Relaxed crystal structures

W2N3 (R-3m), relaxed in r2SCAN:
{"group": "R-3m", "cell": {"a": 2.892, "c": 23.231}, "sites": [["W", "6c", 0, 0, 0.3962], ["N", "6c", 0, 0, 0.1104], ["N", "3a", 0, 0, 0]]}

W3ReSiP5 (Cm), relaxed in r2SCAN:
{"group": "Cm", "cell": {"a": 12.653, "b": 3.142, "c": 9.296, "beta": 124.82}, "sites": [["Re", "2a", 0.146, 0, 0.366], ["W", "2a", 0.859, 0, 0.654], ["W", "2a", 0.2581, 0, 0.1477], ["W", "2a", 0.7566, 0, 0.8869], ["P", "2a", 0.094, 0, 0.8286], ["P", "2a", 0.9192, 0, 0.2014], ["P", "2a", 0.3888, 0, 0.4772], ["Si", "2a", 0.6138, 0, 0.5493], ["P", "2a", 0.4075, 0, 0.8894], ["P", "2a", 0.6055, 0, 0.1419]]}

W3ReSiAs5 (Cm), relaxed in r2SCAN:
{"group": "Cm", "cell": {"a": 13.256, "b": 3.236, "c": 9.555, "beta": 124.33}, "sites": [["W", "2a", 0.152, 0, 0.37], ["W", "2a", 0.8471, 0, 0.6321], ["W", "2a", 0.2507, 0, 0.1272], ["Re", "2a", 0.7471, 0, 0.8679], ["As", "2a", 0.0846, 0, 0.8183], ["As", "2a", 0.9136, 0, 0.1808], ["As", "2a", 0.3759, 0, 0.4557], ["As", "2a", 0.6235, 0, 0.5466], ["Si", "2a", 0.3926, 0, 0.8711], ["As", "2a", 0.5981, 0, 0.1233]]}

W3ReGeAs5 (Cm), relaxed in r2SCAN:
{"group": "Cm", "cell": {"a": 13.281, "b": 3.278, "c": 9.588, "beta": 124.47}, "sites": [["W", "2a", 0.153, 0, 0.372], ["W", "2a", 0.8455, 0, 0.6224], ["W", "2a", 0.2511, 0, 0.1237], ["Re", "2a", 0.7444, 0, 0.8683], ["As", "2a", 0.0837, 0, 0.8141], ["As", "2a", 0.9133, 0, 0.181], ["As", "2a", 0.3767, 0, 0.4522], ["As", "2a", 0.6237, 0, 0.5459], ["Ge", "2a", 0.394, 0, 0.868], ["As", "2a", 0.6022, 0, 0.128]]}

W3ReGeAs5 (Cm), relaxed in r2SCAN:
{"group": "Cm", "cell": {"a": 13.526, "b": 3.216, "c": 9.708, "beta": 125.1}, "sites": [["W", "2a", 0.153, 0, 0.372], ["Re", "2a", 0.849, 0, 0.6324], ["W", "2a", 0.2525, 0, 0.1291], ["W", "2a", 0.7418, 0, 0.8732], ["As", "2a", 0.0814, 0, 0.8174], ["As", "2a", 0.9145, 0, 0.1846], ["As", "2a", 0.3725, 0, 0.4575], ["As", "2a", 0.6324, 0, 0.5525], ["Ge", "2a", 0.3937, 0, 0.8721], ["As", "2a", 0.6025, 0, 0.1296]]}

W3ReGeAs5 (Cm), relaxed in PBEsol:
{"group": "Cm", "cell": {"a": 13.403, "b": 3.177, "c": 9.632, "beta": 124.75}, "sites": [["W", "2a", 0.153, 0, 0.372], ["Re", "2a", 0.8477, 0, 0.6305], ["W", "2a", 0.2522, 0, 0.1289], ["W", "2a", 0.7412, 0, 0.8734], ["As", "2a", 0.0785, 0, 0.8158], ["As", "2a", 0.9167, 0, 0.1861], ["As", "2a", 0.3756, 0, 0.4563], ["As", "2a", 0.6285, 0, 0.5527], ["Ge", "2a", 0.3931, 0, 0.8713], ["As", "2a", 0.6017, 0, 0.1287]]}

W3TcGeAs5 (Cm), relaxed in r2SCAN:
{"group": "Cm", "cell": {"a": 13.501, "b": 3.211, "c": 9.698, "beta": 124.82}, "sites": [["W", "2a", 0.153, 0, 0.372], ["Tc", "2a", 0.8509, 0, 0.6349], ["W", "2a", 0.2531, 0, 0.1294], ["W", "2a", 0.7426, 0, 0.8747], ["As", "2a", 0.0819, 0, 0.818], ["As", "2a", 0.9152, 0, 0.1863], ["As", "2a", 0.3717, 0, 0.4577], ["As", "2a", 0.6346, 0, 0.5547], ["Ge", "2a", 0.3943, 0, 0.8722], ["As", "2a", 0.6025, 0, 0.1302]]}
